Relaxed structures from a DFT study of the reaction O-InMe2* + NH3 → O-InMe(NH2)* + CH4 (co-reactant's ligand exchange; following O-H* + InMe3 → O-InMe2* + CH4; the grafted In is bonded to one O and one OH of the surface) on α-cristobalite SiO2(101) with 4.9 single silanols per nm²

They can include metastable forms and reference structures, such as a clean host or a free molecule. Learned potentials proposed many of the starting structures, and made any amorphous part.

A slab (C2H24InNO64Si32), relaxed in r2SCAN+rVV10 with the first 40 atoms held:
124
Lattice="12.8567 0 0 -2.0524 12.6918 0 0 0 25" pbc="T T F"
H 7.08 2.814 6
H 3.353 5.987 6
H -0.375 9.16 6
H 8.755 12.333 6
H 1.73 0.184 6.474
H 10.859 3.357 6.474
H 7.132 6.53 6.474
H 3.405 9.703 6.474
O 5.86 1.102 7.332
O 2.133 4.275 7.332
O 11.262 7.448 7.332
O 7.535 10.621 7.332
Si 6.589 2.542 7.355
Si 2.862 5.715 7.355
Si -0.866 8.888 7.355
Si 8.264 12.061 7.355
Si 2.254 0.294 7.843
O 9.266 0.518 7.774
Si 11.383 3.467 7.843
O 5.539 3.691 7.774
Si 7.656 6.64 7.843
O 1.812 6.864 7.774
Si 3.929 9.813 7.843
O 10.942 10.037 7.774
O 0 2.816 7.898
O 9.129 5.989 7.898
O 5.402 9.162 7.898
O 1.675 12.335 7.898
Si 5.232 0.017 8.345
O 2.383 1.84 8.29
Si 1.505 3.19 8.345
O 11.512 5.013 8.29
Si 10.634 6.363 8.345
O 7.785 8.186 8.29
Si 6.907 9.536 8.345
O 4.058 11.358 8.29
O 7.806 2.577 8.414
O 4.078 5.75 8.414
O 0.351 8.923 8.414
O 9.48 12.096 8.414
Si 9.109 1.722 8.846
Si 10.774 11.237 8.848
O 10.408 2.679 8.864
Si 5.376 4.889 8.855
O 6.678 5.847 8.865
Si 1.649 8.069 8.859
O 2.959 9.014 8.863
O -0.775 12.188 8.866
O 5.298 0.636 9.83
O 1.54 3.829 9.825
O 10.665 7.005 9.823
O 6.903 10.154 9.84
O 8.945 1.15 10.347
O 5.182 4.294 10.346
O 10.506 10.666 10.333
O 1.447 7.545 10.377
O 0.115 2.125 11.221
O 9.173 5.348 11.205
O 1.807 11.606 11.191
Si 4.608 0.342 11.257
Si 0.889 3.548 11.268
Si 9.987 6.747 11.257
O 5.501 8.503 11.333
Si 6.275 9.926 11.307
O 3.574 1.549 11.552
O -0.141 4.741 11.621
O 8.979 7.957 11.608
O 5.272 11.138 11.673
Si 11.066 10.833 11.841
Si 9.436 1.388 11.869
Si 5.647 4.473 11.888
Si 1.901 7.729 11.923
O -0.325 10.188 11.931
O 10.894 0.762 12.146
O 7.137 3.898 12.125
O 3.375 7.109 12.144
O 9.549 2.955 12.237
O 5.728 6.039 12.273
O -1.657 12.39 12.254
O 5.745 0.379 12.416
Si 12.455 1.094 12.367
O 2.049 3.541 12.395
Si 8.676 4.308 12.351
O 11.14 6.723 12.391
Si 4.927 7.432 12.411
O 1.993 9.264 12.42
O 7.461 9.96 12.41
Si 1.164 10.678 12.378
Si 3.355 2.637 12.731
O 8.372 0.633 12.82
O 4.624 3.642 12.83
Si -0.389 5.871 12.754
O 0.868 6.881 12.845
Si 8.77 9.076 12.759
O 10.053 10.056 12.843
Si 5.064 12.309 12.774
O 1.214 11.492 13.741
O -0.15 1.776 13.829
O 8.897 5.004 13.812
O 5.097 8.025 13.92
H 3.225 0.881 14.09
H 0.771 1.753 14.132
O 3.023 1.835 14.109
H 9.803 4.965 14.15
O -0.73 5.147 14.176
H 6.005 8.154 14.221
O 8.43 8.356 14.181
H -0.398 4.25 14.293
H 8.754 7.455 14.301
H -0.453 8.667 14.345
O 4.915 11.69 14.282
H 5.74 11.663 14.774
H 3.064 8.95 14.896
H 3.594 10.454 15.158
C -0.486 8.982 15.388
N 2.98 9.731 15.541
H 11.348 9.267 15.631
In 0.854 10.646 15.652
H -0.195 8.14 16.018
H 3.384 9.423 16.418
H 4.152 0.127 16.681
H 2.409 0.351 16.848
C 1.168 12.324 16.96
H 1.222 12.028 18.007

A slab (C2H24InNO64Si32), relaxed in r2SCAN+rVV10 with the first 40 atoms held:
124
Lattice="12.8567 0 0 -2.0524 12.6918 0 0 0 25" pbc="T T F"
H 7.08 2.814 6
H 3.353 5.987 6
H -0.375 9.16 6
H 8.755 12.333 6
H 1.73 0.184 6.474
H 10.859 3.357 6.474
H 7.132 6.53 6.474
H 3.405 9.703 6.474
O 5.86 1.102 7.332
O 2.133 4.275 7.332
O 11.262 7.448 7.332
O 7.535 10.621 7.332
Si 6.589 2.542 7.355
Si 2.862 5.715 7.355
Si -0.866 8.888 7.355
Si 8.264 12.061 7.355
Si 2.254 0.294 7.843
O 9.266 0.518 7.774
Si 11.383 3.467 7.843
O 5.539 3.691 7.774
Si 7.656 6.64 7.843
O 1.812 6.864 7.774
Si 3.929 9.813 7.843
O 10.942 10.037 7.774
O 0 2.816 7.898
O 9.129 5.989 7.898
O 5.402 9.162 7.898
O 1.675 12.335 7.898
Si 5.232 0.017 8.345
O 2.383 1.84 8.29
Si 1.505 3.19 8.345
O 11.512 5.013 8.29
Si 10.634 6.363 8.345
O 7.785 8.186 8.29
Si 6.907 9.536 8.345
O 4.058 11.358 8.29
O 7.806 2.577 8.414
O 4.078 5.75 8.414
O 0.351 8.923 8.414
O 9.48 12.096 8.414
Si 1.648 8.067 8.85
Si 9.106 1.72 8.856
O 10.408 2.676 8.864
Si 5.377 4.89 8.853
O 6.679 5.848 8.865
O 2.955 9.015 8.866
Si 10.78 11.239 8.853
O -0.775 12.195 8.864
O 5.265 0.664 9.813
O 1.542 3.832 9.825
O 10.664 7.003 9.825
O 6.9 10.168 9.832
O 1.434 7.497 10.349
O 8.928 1.16 10.362
O 5.182 4.312 10.35
O 10.582 10.672 10.351
O 0.088 2.166 11.233
O 9.195 5.351 11.233
Si 4.598 0.417 11.254
Si 0.879 3.579 11.268
Si 9.991 6.762 11.265
O 5.469 8.544 11.318
Si 6.259 9.963 11.298
O 1.784 11.685 11.257
O 3.564 1.624 11.551
O -0.132 4.794 11.604
O 8.984 7.974 11.605
O 5.261 11.18 11.65
Si 9.407 1.375 11.897
Si 5.653 4.518 11.887
Si 1.917 7.717 11.874
Si 11.09 10.87 11.878
O 10.881 0.769 12.142
O 7.132 3.924 12.129
O 3.378 7.072 12.112
O -0.296 10.255 12.085
O 9.521 2.944 12.272
O 5.756 6.087 12.256
O 2.046 9.262 12.297
O -1.657 12.437 12.27
O 5.77 0.499 12.361
Si 12.43 1.127 12.374
O 2.026 3.586 12.411
Si 8.674 4.313 12.371
O 11.151 6.76 12.398
Si 4.918 7.458 12.387
O 7.447 9.968 12.395
Si 1.241 10.679 12.425
Si 3.351 2.708 12.734
O 4.61 3.721 12.837
Si -0.379 5.908 12.751
Si 8.763 9.1 12.753
O 10.038 10.091 12.834
Si 5.022 12.326 12.782
O 8.368 0.6 12.859
O 0.878 6.933 12.857
O -0.188 1.824 13.834
O 8.879 5.016 13.831
O 5.031 8.062 13.899
O 1.488 11.343 13.854
O 3.037 1.918 14.126
H 3.341 0.999 14.168
H 0.723 1.782 14.157
H 9.77 4.958 14.199
O -0.678 5.18 14.178
H 5.904 8.349 14.195
O 8.438 8.378 14.174
O 4.73 11.674 14.238
H -0.393 4.263 14.266
H 8.713 7.461 14.275
H 3.782 11.566 14.398
H -0.862 8.885 14.547
H 1.839 7.835 14.812
H 3.258 8.647 14.838
N 2.385 8.506 15.349
C -0.834 9.375 15.521
H 11.174 10.055 15.583
In 1.046 10.399 15.713
H 2.638 8.044 16.217
H -0.936 8.62 16.302
H 2.045 12.655 16.838
H 3.291 11.402 16.873
C 2.231 11.6 17.042
H 2.002 11.405 18.089

A slab (C2H24InNO64Si32), relaxed in r2SCAN+rVV10 with the first 40 atoms held:
124
Lattice="12.8567 0 0 -2.0524 12.6918 0 0 0 25" pbc="T T F"
H 7.08 2.814 6
H 3.353 5.987 6
H -0.375 9.16 6
H 8.755 12.333 6
H 1.73 0.184 6.474
H 10.859 3.357 6.474
H 7.132 6.53 6.474
H 3.405 9.703 6.474
O 5.86 1.102 7.332
O 2.133 4.275 7.332
O 11.262 7.448 7.332
O 7.535 10.621 7.332
Si 6.589 2.542 7.355
Si 2.862 5.715 7.355
Si -0.866 8.888 7.355
Si 8.264 12.061 7.355
Si 2.254 0.294 7.843
O 9.266 0.518 7.774
Si 11.383 3.467 7.843
O 5.539 3.691 7.774
Si 7.656 6.64 7.843
O 1.812 6.864 7.774
Si 3.929 9.813 7.843
O 10.942 10.037 7.774
O 0 2.816 7.898
O 9.129 5.989 7.898
O 5.402 9.162 7.898
O 1.675 12.335 7.898
Si 5.232 0.017 8.345
O 2.383 1.84 8.29
Si 1.505 3.19 8.345
O 11.512 5.013 8.29
Si 10.634 6.363 8.345
O 7.785 8.186 8.29
Si 6.907 9.536 8.345
O 4.058 11.358 8.29
O 7.806 2.577 8.414
O 4.078 5.75 8.414
O 0.351 8.923 8.414
O 9.48 12.096 8.414
Si 9.104 1.718 8.858
O 10.407 2.674 8.864
Si 5.377 4.89 8.853
O 6.678 5.849 8.864
Si 1.649 8.067 8.853
O 2.956 9.016 8.865
Si 10.782 11.239 8.855
O -0.775 12.196 8.864
O 5.25 0.689 9.799
O 1.535 3.833 9.824
O 10.659 7.003 9.825
O 6.897 10.17 9.832
O 5.189 4.304 10.347
O 8.923 1.155 10.366
O 1.441 7.508 10.355
O 10.6 10.672 10.358
Si 4.591 0.434 11.241
O 0.083 2.162 11.229
O 9.183 5.355 11.237
O 1.814 11.681 11.245
Si 0.862 3.582 11.263
Si 9.984 6.764 11.264
O 5.479 8.551 11.336
Si 6.265 9.97 11.302
O 3.539 1.619 11.558
O -0.163 4.784 11.595
O 8.979 7.981 11.599
O 5.265 11.187 11.655
Si 9.404 1.373 11.901
Si 5.653 4.513 11.885
Si 1.918 7.708 11.889
Si -1.752 10.875 11.886
O 10.876 0.766 12.149
O 7.13 3.919 12.146
O 3.386 7.071 12.109
O -0.273 10.286 12.117
O 5.763 6.083 12.245
O 5.786 0.549 12.318
O 9.518 2.943 12.266
O 2.054 9.255 12.315
O -1.662 12.44 12.279
Si 12.425 1.131 12.377
O 2.011 3.595 12.405
Si 8.673 4.313 12.377
O 11.142 6.767 12.396
Si 4.923 7.452 12.389
O 7.464 9.992 12.389
Si 1.277 10.685 12.426
Si 3.333 2.717 12.731
Si -0.392 5.903 12.746
Si 8.769 9.107 12.747
O 4.6 3.721 12.828
O 0.877 6.902 12.836
O 10.063 10.076 12.841
Si 5.008 12.347 12.764
O 8.37 0.596 12.875
O -0.192 1.831 13.835
O 8.896 5.006 13.838
O 1.576 11.382 13.833
O 5.058 8.035 13.909
H 0.723 1.805 14.148
O 3.013 1.943 14.131
H 3.339 1.035 14.203
H 9.802 4.971 14.174
O -0.724 5.167 14.162
H 5.956 8.242 14.201
O 8.421 8.385 14.165
H 3.62 11.631 14.219
O 4.594 11.706 14.203
H -0.409 4.261 14.265
H 8.738 7.483 14.287
H -0.652 8.912 14.496
H 3.604 9.066 15.016
H 0.422 7.899 15.473
C -0.151 8.827 15.461
In 1.151 10.515 15.733
N 3.298 9.568 15.851
H 3.999 10.291 15.991
H -0.907 8.787 16.245
H 3.382 8.914 16.622
H 4.443 0.017 16.73
H 2.696 0.26 16.848
C 1.447 12.23 16.997
H 1.476 11.964 18.054

A slab (C2H24InNO64Si32), relaxed in r2SCAN+rVV10 with the first 40 atoms held:
124
Lattice="12.8567 0 0 -2.0524 12.6918 0 0 0 25" pbc="T T F"
H 7.08 2.814 6
H 3.353 5.987 6
H -0.375 9.16 6
H 8.755 12.333 6
H 1.73 0.184 6.474
H 10.859 3.357 6.474
H 7.132 6.53 6.474
H 3.405 9.703 6.474
O 5.86 1.102 7.332
O 2.133 4.275 7.332
O 11.262 7.448 7.332
O 7.535 10.621 7.332
Si 6.589 2.542 7.355
Si 2.862 5.715 7.355
Si -0.866 8.888 7.355
Si 8.264 12.061 7.355
Si 2.254 0.294 7.843
O 9.266 0.518 7.774
Si 11.383 3.467 7.843
O 5.539 3.691 7.774
Si 7.656 6.64 7.843
O 1.812 6.864 7.774
Si 3.929 9.813 7.843
O 10.942 10.037 7.774
O 0 2.816 7.898
O 9.129 5.989 7.898
O 5.402 9.162 7.898
O 1.675 12.335 7.898
Si 5.232 0.017 8.345
O 2.383 1.84 8.29
Si 1.505 3.19 8.345
O 11.512 5.013 8.29
Si 10.634 6.363 8.345
O 7.785 8.186 8.29
Si 6.907 9.536 8.345
O 4.058 11.358 8.29
O 7.806 2.577 8.414
O 4.078 5.75 8.414
O 0.351 8.923 8.414
O 9.48 12.096 8.414
Si 10.772 11.235 8.84
Si 9.109 1.72 8.854
O 10.408 2.679 8.862
Si 5.377 4.891 8.858
O 6.681 5.845 8.864
Si 1.65 8.071 8.86
O 2.959 9.015 8.862
O -0.779 12.188 8.868
O 5.289 0.632 9.831
O 1.521 3.825 9.83
O 10.665 7.007 9.822
O 6.924 10.173 9.826
O 10.496 10.623 10.308
O 8.962 1.15 10.36
O 5.182 4.331 10.364
O 1.446 7.558 10.379
O 9.191 5.342 11.216
O 1.767 11.647 11.227
Si 4.613 0.361 11.27
O 0.082 2.162 11.266
Si 0.872 3.579 11.28
Si 9.987 6.75 11.255
O 5.515 8.501 11.277
Si 6.273 9.933 11.279
O 3.598 1.591 11.552
O -0.141 4.781 11.64
O 8.97 7.956 11.597
O 5.256 11.135 11.623
Si 11.059 10.812 11.805
Si 9.409 1.376 11.902
Si 5.643 4.518 11.909
Si 1.913 7.766 11.921
O -0.338 10.171 11.937
O 7.129 3.936 12.143
O 3.386 7.142 12.125
O 10.877 0.769 12.21
O -1.679 12.378 12.182
O 9.519 2.946 12.267
O 5.727 6.078 12.319
O 5.753 0.379 12.418
Si 12.446 1.083 12.369
O 2.037 3.563 12.402
Si 8.675 4.316 12.369
O 11.139 6.763 12.391
Si 4.931 7.481 12.402
O 2.004 9.303 12.401
O 7.456 9.963 12.386
Si 1.142 10.692 12.4
Si 3.357 2.673 12.728
Si 8.752 9.075 12.743
O 8.339 0.613 12.832
O 4.613 3.688 12.847
Si -0.384 5.928 12.761
O 0.883 6.917 12.843
O 10.043 10.062 12.84
Si 5.055 12.257 12.785
O 8.906 5.03 13.82
O 1.131 11.493 13.773
O -0.063 1.64 13.872
O 5.096 8.169 13.87
H 0.886 1.799 14.024
H 3.245 0.924 14.104
O 2.992 1.865 14.099
H 9.808 4.976 14.165
O -0.756 5.25 14.196
H 5.994 8.245 14.213
O 8.445 8.368 14.178
O 4.977 11.561 14.243
H 8.706 7.444 14.272
H 4.6 10.676 14.282
H -0.21 4.525 14.513
H -0.656 8.608 14.668
H 10.57 10.965 14.738
H -1.913 12.535 15
H 0.908 8.185 15.373
N -1.805 11.594 15.378
C 0 8.766 15.527
In 0.422 10.869 15.668
H 10.543 11.568 16.256
H -0.5 8.401 16.424
H 2.836 0.661 16.692
H 2.294 12.447 16.82
C 1.215 12.388 16.96
H 1.009 12.187 18.01

A slab (CH20InNO64Si32), relaxed in r2SCAN+rVV10 with the first 40 atoms held:
119
Lattice="12.8567 0 0 -2.0524 12.6918 0 0 0 25" pbc="T T F"
H 7.08 2.814 6
H 3.353 5.987 6
H -0.375 9.16 6
H 8.755 12.333 6
H 1.73 0.184 6.474
H 10.859 3.357 6.474
H 7.132 6.53 6.474
H 3.405 9.703 6.474
O 5.86 1.102 7.332
O 2.133 4.275 7.332
O 11.262 7.448 7.332
O 7.535 10.621 7.332
Si 6.589 2.542 7.355
Si 2.862 5.715 7.355
Si -0.866 8.888 7.355
Si 8.264 12.061 7.355
Si 2.254 0.294 7.843
O 9.266 0.518 7.774
Si 11.383 3.467 7.843
O 5.539 3.691 7.774
Si 7.656 6.64 7.843
O 1.812 6.864 7.774
Si 3.929 9.813 7.843
O 10.942 10.037 7.774
O 0 2.816 7.898
O 9.129 5.989 7.898
O 5.402 9.162 7.898
O 1.675 12.335 7.898
Si 5.232 0.017 8.345
O 2.383 1.84 8.29
Si 1.505 3.19 8.345
O 11.512 5.013 8.29
Si 10.634 6.363 8.345
O 7.785 8.186 8.29
Si 6.907 9.536 8.345
O 4.058 11.358 8.29
O 7.806 2.577 8.414
O 4.078 5.75 8.414
O 0.351 8.923 8.414
O 9.48 12.096 8.414
Si 10.779 11.239 8.849
Si 9.105 1.719 8.852
O 10.408 2.674 8.866
Si 5.376 4.894 8.864
O 6.684 5.841 8.863
Si 1.646 8.067 8.852
O 2.956 9.013 8.865
O -0.775 12.194 8.863
O 5.292 0.635 9.834
O 1.54 3.824 9.827
O 10.633 6.988 9.834
O 6.981 10.151 9.829
O 10.564 10.673 10.342
O 8.911 1.143 10.352
O 5.165 4.377 10.384
O 1.395 7.524 10.353
O 0.05 2.165 11.213
O 5.545 8.423 11.21
O 1.755 11.63 11.185
Si 4.597 0.345 11.256
Si 0.867 3.564 11.264
O 9.212 5.322 11.288
Si 9.988 6.747 11.291
Si 6.308 9.848 11.255
O 5.26 11.055 11.537
O 3.597 1.567 11.582
O -0.129 4.783 11.613
O 8.977 7.954 11.651
Si 9.38 1.337 11.89
Si 5.617 4.548 11.936
Si 1.9 7.711 11.877
Si 11.068 10.881 11.866
O 3.372 7.075 12.024
O 10.858 0.746 12.137
O 7.096 3.94 12.139
O -0.328 10.24 12.065
O -1.655 12.449 12.245
O 9.446 2.891 12.304
O 2.025 9.257 12.331
O 5.748 0.313 12.411
Si 12.407 1.125 12.358
O 2.018 3.525 12.4
Si 8.642 4.292 12.409
O 5.694 6.089 12.42
O 11.168 6.758 12.396
Si 4.89 7.498 12.384
O 7.424 9.897 12.422
Si 1.201 10.662 12.385
Si 3.345 2.664 12.746
Si 5.047 12.17 12.674
O 8.342 0.491 12.816
Si -0.373 5.898 12.762
Si 8.786 9.09 12.8
O 10.017 10.133 12.832
O 4.589 3.689 12.855
O 0.888 6.91 12.86
O 5.013 8.353 13.75
O -0.225 1.822 13.819
O 1.413 11.421 13.778
O 8.808 4.949 13.886
H 5.154 10.396 14.023
H 3.188 0.903 14.088
O 3.038 1.861 14.133
O 4.8 11.308 14.083
H 0.678 1.773 14.161
H 9.707 5.096 14.203
O -0.689 5.166 14.181
H -0.43 4.241 14.264
O 8.695 8.445 14.277
H 8.133 7.675 14.393
H 4.204 8.494 14.38
H 2.168 8.569 14.968
N 3.018 9.001 15.322
In 2.803 11.086 15.264
H 5.745 0.75 16.16
H 3.141 8.643 16.263
C 5.009 0.064 16.577
H 4.046 0.568 16.635
H 3.271 12.45 17.572

A slab (CH20InNO64Si32), relaxed in r2SCAN+rVV10 with the first 40 atoms held:
119
Lattice="12.8567 0 0 -2.0524 12.6918 0 0 0 25" pbc="T T F"
H 7.08 2.814 6
H 3.353 5.987 6
H -0.375 9.16 6
H 8.755 12.333 6
H 1.73 0.184 6.474
H 10.859 3.357 6.474
H 7.132 6.53 6.474
H 3.405 9.703 6.474
O 5.86 1.102 7.332
O 2.133 4.275 7.332
O 11.262 7.448 7.332
O 7.535 10.621 7.332
Si 6.589 2.542 7.355
Si 2.862 5.715 7.355
Si -0.866 8.888 7.355
Si 8.264 12.061 7.355
Si 2.254 0.294 7.843
O 9.266 0.518 7.774
Si 11.383 3.467 7.843
O 5.539 3.691 7.774
Si 7.656 6.64 7.843
O 1.812 6.864 7.774
Si 3.929 9.813 7.843
O 10.942 10.037 7.774
O 0 2.816 7.898
O 9.129 5.989 7.898
O 5.402 9.162 7.898
O 1.675 12.335 7.898
Si 5.232 0.017 8.345
O 2.383 1.84 8.29
Si 1.505 3.19 8.345
O 11.512 5.013 8.29
Si 10.634 6.363 8.345
O 7.785 8.186 8.29
Si 6.907 9.536 8.345
O 4.058 11.358 8.29
O 7.806 2.577 8.414
O 4.078 5.75 8.414
O 0.351 8.923 8.414
O 9.48 12.096 8.414
Si 9.108 1.72 8.853
O 10.407 2.678 8.865
Si 5.377 4.894 8.857
O 6.681 5.848 8.863
Si 1.65 8.065 8.854
O 2.955 9.019 8.862
Si 10.777 11.236 8.852
O -0.777 12.192 8.863
O 5.227 0.644 9.839
O 1.514 3.844 9.814
O 10.65 7.005 9.824
O 6.959 10.179 9.819
O 10.551 10.652 10.34
O 8.94 1.148 10.36
O 5.194 4.345 10.367
O 1.462 7.489 10.351
O 0.066 2.182 11.245
O 9.182 5.352 11.242
O 5.455 8.52 11.201
Si 6.259 9.923 11.236
Si 4.535 0.427 11.287
Si 0.842 3.606 11.255
Si 9.971 6.768 11.261
O 1.69 11.714 11.27
O 5.238 11.143 11.531
O 3.579 1.672 11.647
O -0.188 4.813 11.575
O 8.947 7.975 11.588
Si 9.407 1.37 11.896
Si 5.643 4.56 11.911
Si 1.912 7.73 11.89
Si 11.051 10.857 11.868
O -0.35 10.213 12.075
O 10.873 0.783 12.195
O 7.116 3.955 12.178
O 3.388 7.124 12.158
O -1.681 12.425 12.227
O 9.478 2.933 12.28
O 5.765 6.13 12.291
O 2.032 9.29 12.257
O 5.732 0.412 12.405
Si 12.441 1.129 12.391
O 2.003 3.658 12.37
Si 8.667 4.323 12.39
O 11.121 6.789 12.398
Si 4.932 7.507 12.363
O 7.386 9.951 12.396
Si 1.173 10.666 12.423
Si -0.404 5.927 12.732
Si 8.722 9.095 12.739
Si 5.023 12.263 12.664
O 8.335 0.56 12.821
Si 3.307 2.793 12.802
O 0.861 6.928 12.829
O 9.982 10.097 12.829
O 4.595 3.788 12.861
O 8.92 5.01 13.849
O 5.186 8.264 13.801
O -0.127 1.789 13.85
O 1.356 11.307 13.855
H 0.802 1.777 14.139
O -0.75 5.193 14.148
H 6.091 8.181 14.136
H 5.053 10.517 14.091
O 4.744 11.439 14.09
O 2.922 2.151 14.218
H 9.837 4.982 14.159
O 8.363 8.363 14.153
H -0.332 4.342 14.319
H 8.732 7.485 14.3
H 3.637 1.648 14.765
H 5.664 1.317 15.109
In 2.749 11.541 15.318
N 4.833 0.926 15.544
H 3.661 9.117 16.01
H 4.88 1.217 16.516
C 3.021 9.817 16.548
H 2.053 9.349 16.715
H 3.477 10.069 17.503

A slab (CH20InNO64Si32), relaxed in r2SCAN+rVV10 with the first 40 atoms held:
119
Lattice="12.8567 0 0 -2.0524 12.6918 0 0 0 25" pbc="T T F"
H 7.08 2.814 6
H 3.353 5.987 6
H -0.375 9.16 6
H 8.755 12.333 6
H 1.73 0.184 6.474
H 10.859 3.357 6.474
H 7.132 6.53 6.474
H 3.405 9.703 6.474
O 5.86 1.102 7.332
O 2.133 4.275 7.332
O 11.262 7.448 7.332
O 7.535 10.621 7.332
Si 6.589 2.542 7.355
Si 2.862 5.715 7.355
Si -0.866 8.888 7.355
Si 8.264 12.061 7.355
Si 2.254 0.294 7.843
O 9.266 0.518 7.774
Si 11.383 3.467 7.843
O 5.539 3.691 7.774
Si 7.656 6.64 7.843
O 1.812 6.864 7.774
Si 3.929 9.813 7.843
O 10.942 10.037 7.774
O 0 2.816 7.898
O 9.129 5.989 7.898
O 5.402 9.162 7.898
O 1.675 12.335 7.898
Si 5.232 0.017 8.345
O 2.383 1.84 8.29
Si 1.505 3.19 8.345
O 11.512 5.013 8.29
Si 10.634 6.363 8.345
O 7.785 8.186 8.29
Si 6.907 9.536 8.345
O 4.058 11.358 8.29
O 7.806 2.577 8.414
O 4.078 5.75 8.414
O 0.351 8.923 8.414
O 9.48 12.096 8.414
Si 9.105 1.72 8.85
O 10.408 2.675 8.864
Si 5.376 4.889 8.854
O 6.678 5.847 8.865
Si 1.651 8.069 8.859
O 2.957 9.017 8.863
Si 10.777 11.238 8.852
O -0.775 12.191 8.865
O 5.291 0.666 9.811
O 1.538 3.817 9.833
O 10.665 7 9.824
O 6.888 10.17 9.834
O 8.92 1.148 10.35
O 5.178 4.296 10.346
O 10.547 10.673 10.346
O 1.462 7.538 10.377
Si 4.594 0.379 11.23
O 0.069 2.152 11.236
O 9.184 5.339 11.219
O 1.781 11.645 11.163
Si 0.877 3.557 11.277
Si 9.986 6.746 11.259
O 5.503 8.487 11.297
Si 6.264 9.917 11.3
O 3.547 1.574 11.526
O -0.12 4.779 11.622
O 8.978 7.957 11.598
O 5.235 11.101 11.697
Si 9.397 1.369 11.88
Si 5.644 4.481 11.886
Si 1.921 7.74 11.921
Si 11.064 10.859 11.87
O -0.316 10.247 12.031
O 10.86 0.744 12.135
O 7.13 3.898 12.125
O 3.387 7.115 12.166
O 9.524 2.935 12.257
O 5.733 6.042 12.273
O -1.675 12.422 12.273
O 5.746 0.432 12.364
Si 12.408 1.112 12.373
O 2.027 3.528 12.418
Si 8.67 4.3 12.36
O 11.14 6.741 12.392
Si 4.945 7.442 12.412
O 2.03 9.292 12.362
O 7.458 9.956 12.389
Si 1.204 10.698 12.365
Si 3.352 2.644 12.725
O 8.337 0.603 12.828
O 4.611 3.657 12.826
Si -0.38 5.905 12.756
Si 8.763 9.078 12.751
O 10.042 10.063 12.842
Si 5.021 12.291 12.771
O 0.865 6.932 12.852
O 1.395 11.495 13.743
O -0.228 1.802 13.838
O 8.885 5.001 13.82
O 5.159 8.067 13.895
H 3.182 0.839 14.002
O 3.092 1.806 14.103
H 0.67 1.739 14.188
H 9.787 4.961 14.165
O -0.715 5.182 14.178
H 6.068 8.241 14.171
O 8.422 8.346 14.166
O 4.76 11.647 14.25
H -0.384 4.285 14.3
H 8.703 7.43 14.266
H 4.503 12.327 14.978
In 2.684 10.889 15.247
H 1.71 8.408 15.314
H 3.474 8.35 15.54
H 4.765 0.817 15.769
C 2.556 8.852 15.836
N 5.34 0.029 16.048
H 2.409 8.776 16.912
H 5.467 0.085 17.05

A slab (CH20InNO64Si32), relaxed in r2SCAN+rVV10 with the first 40 atoms held:
119
Lattice="12.8567 0 0 -2.0524 12.6918 0 0 0 25" pbc="T T F"
H 7.08 2.814 6
H 3.353 5.987 6
H -0.375 9.16 6
H 8.755 12.333 6
H 1.73 0.184 6.474
H 10.859 3.357 6.474
H 7.132 6.53 6.474
H 3.405 9.703 6.474
O 5.86 1.102 7.332
O 2.133 4.275 7.332
O 11.262 7.448 7.332
O 7.535 10.621 7.332
Si 6.589 2.542 7.355
Si 2.862 5.715 7.355
Si -0.866 8.888 7.355
Si 8.264 12.061 7.355
Si 2.254 0.294 7.843
O 9.266 0.518 7.774
Si 11.383 3.467 7.843
O 5.539 3.691 7.774
Si 7.656 6.64 7.843
O 1.812 6.864 7.774
Si 3.929 9.813 7.843
O 10.942 10.037 7.774
O 0 2.816 7.898
O 9.129 5.989 7.898
O 5.402 9.162 7.898
O 1.675 12.335 7.898
Si 5.232 0.017 8.345
O 2.383 1.84 8.29
Si 1.505 3.19 8.345
O 11.512 5.013 8.29
Si 10.634 6.363 8.345
O 7.785 8.186 8.29
Si 6.907 9.536 8.345
O 4.058 11.358 8.29
O 7.806 2.577 8.414
O 4.078 5.75 8.414
O 0.351 8.923 8.414
O 9.48 12.096 8.414
Si 10.779 11.239 8.849
Si 9.105 1.719 8.852
O 10.407 2.673 8.865
Si 5.376 4.895 8.863
O 6.684 5.841 8.863
Si 1.646 8.067 8.852
O 2.956 9.013 8.865
O -0.775 12.194 8.863
O 5.292 0.635 9.834
O 1.54 3.825 9.827
O 10.63 6.987 9.835
O 6.98 10.154 9.828
O 10.566 10.673 10.343
O 8.911 1.139 10.35
O 5.165 4.375 10.382
O 1.399 7.522 10.352
O 0.047 2.168 11.211
O 5.542 8.427 11.205
O 1.753 11.634 11.189
Si 4.597 0.347 11.257
Si 0.865 3.566 11.263
O 9.207 5.329 11.298
Si 9.987 6.751 11.295
Si 6.305 9.851 11.252
O 5.256 11.058 11.535
O 3.598 1.57 11.582
O -0.128 4.786 11.612
O 8.981 7.962 11.655
Si 9.381 1.336 11.887
Si 5.618 4.547 11.933
Si 1.903 7.712 11.877
Si 11.07 10.883 11.866
O 3.374 7.076 12.028
O 10.858 0.744 12.135
O 7.095 3.935 12.138
O -0.327 10.241 12.068
O -1.653 12.453 12.241
O 9.448 2.892 12.295
O 2.028 9.259 12.327
O 5.748 0.316 12.413
Si 12.406 1.126 12.355
O 2.016 3.524 12.4
Si 8.64 4.29 12.413
O 5.699 6.091 12.412
O 11.17 6.761 12.397
Si 4.894 7.498 12.381
O 7.42 9.901 12.419
Si 1.202 10.663 12.387
Si 3.345 2.667 12.746
Si 5.047 12.172 12.674
O 8.342 0.493 12.815
Si -0.372 5.9 12.763
Si 8.784 9.101 12.801
O 10.017 10.14 12.833
O 4.587 3.696 12.854
O 0.89 6.913 12.86
O 5.027 8.351 13.749
O -0.228 1.823 13.816
O 1.416 11.417 13.781
O 8.798 4.93 13.895
H 5.156 10.396 14.02
H 3.189 0.908 14.095
O 3.044 1.867 14.136
O 4.803 11.309 14.082
H 0.675 1.78 14.158
H 9.693 5.109 14.209
O -0.681 5.168 14.183
H -0.44 4.238 14.257
O 8.688 8.466 14.284
H 8.034 7.778 14.431
H 4.216 8.495 14.378
H 2.182 8.564 14.975
N 3.033 9.001 15.321
In 2.809 11.084 15.266
H 5.256 0.939 15.963
H 3.167 8.641 16.26
C 5.009 0.069 16.569
H 4.056 0.242 17.065
H 3.733 12.604 17.314
